Relaxed structures: Al0.0625Ga0.9375As0.6875P0.3125/GaAs on GaAs(001)

Each layer is strained to the substrate's lattice, and an alloy is one quasirandom cell.

A superlattice of the two layers (Al2As39Ga46P9), relaxed in r2SCAN:
96
Lattice="7.9917 0 0 0 7.9917 0 0 0 33.5233" pbc="T T T"
Ga 3.946 0 0.737
Ga 0.009 4.007 0.681
Ga 3.988 3.996 0.701
Al 0.049 7.98 0.717
As 1.99 4.004 2.115
As 6.003 4.004 2.09
P 1.987 7.982 2.099
As 6.003 7.983 2.082
Ga 1.953 1.945 3.463
Ga 6.039 1.995 3.478
Ga 1.996 6.046 3.499
Ga 5.995 5.998 3.512
As 3.998 1.985 4.828
P 7.989 1.982 4.83
P 3.999 6.011 4.827
P 7.988 6.009 4.828
Ga 0.002 3.998 6.127
Ga 3.992 4.044 6.163
Ga 4.041 7.948 6.21
Ga 7.947 7.988 6.174
As 1.99 4.003 7.556
As 6 4.003 7.559
As 1.991 7.985 7.557
P 6.001 7.983 7.557
Ga 5.993 1.944 8.925
Ga 6.001 6.045 8.937
Ga 1.997 1.997 8.958
Ga 1.991 5.995 8.967
As 3.998 1.981 10.363
As 7.987 1.979 10.363
As 3.998 6.01 10.364
As 7.988 6.013 10.364
Ga 7.981 4.002 11.744
Ga 3.949 0 11.812
Ga 4.004 3.994 11.758
Al 0.043 7.985 11.801
As 1.989 4.003 13.152
As 6.001 4.004 13.174
P 1.988 7.983 13.172
As 6 7.982 13.171
Ga 1.951 1.957 14.517
Ga 6.041 1.994 14.563
Ga 1.996 6.033 14.556
Ga 5.993 5.997 14.603
P 0.012 1.991 15.902
As 3.985 1.993 15.899
P 0.01 6.001 15.901
P 3.984 6 15.901
Ga 0.012 3.999 17.219
Ga 0.003 7.988 17.231
Ga 3.984 4.04 17.252
Ga 3.994 7.948 17.264
As 6.002 4.005 18.642
As 1.99 4.005 18.663
As 1.99 7.983 18.664
As 6.002 7.983 18.658
Ga 1.998 1.998 20.068
Ga 5.995 2.001 20.059
Ga 1.988 5.994 20.084
Ga 6.004 5.991 20.076
As 3.998 2 21.479
As 7.99 1.999 21.483
As 3.998 5.993 21.483
As 7.99 5.992 21.502
Ga -0.001 0.004 22.905
Ga 3.997 0.001 22.897
Ga 0 3.992 22.907
Ga 3.997 3.995 22.899
As 2 0.001 24.318
As 5.993 0.001 24.317
As 2 3.994 24.318
As 5.992 3.994 24.318
Ga 1.999 1.999 25.737
Ga 5.993 1.998 25.734
Ga 1.999 5.993 25.735
Ga 5.994 5.994 25.732
As 3.999 1.999 27.151
As 7.99 1.999 27.152
As 3.999 5.993 27.152
As 7.99 5.993 27.152
Ga 3.998 0.001 28.566
Ga 7.99 0 28.568
Ga 4.002 3.995 28.57
Ga 7.987 3.996 28.573
As 2 0.002 29.976
As 5.993 0.002 29.986
As 2.001 3.994 29.975
As 5.991 3.994 30.002
Ga 1.998 2 31.392
Ga 5.994 1.99 31.418
Ga 2.003 5.992 31.384
Ga 5.99 6.002 31.41
As 0.013 1.988 32.823
As 3.984 1.989 32.825
As 0.013 6.005 32.801
As 3.983 6.002 32.822
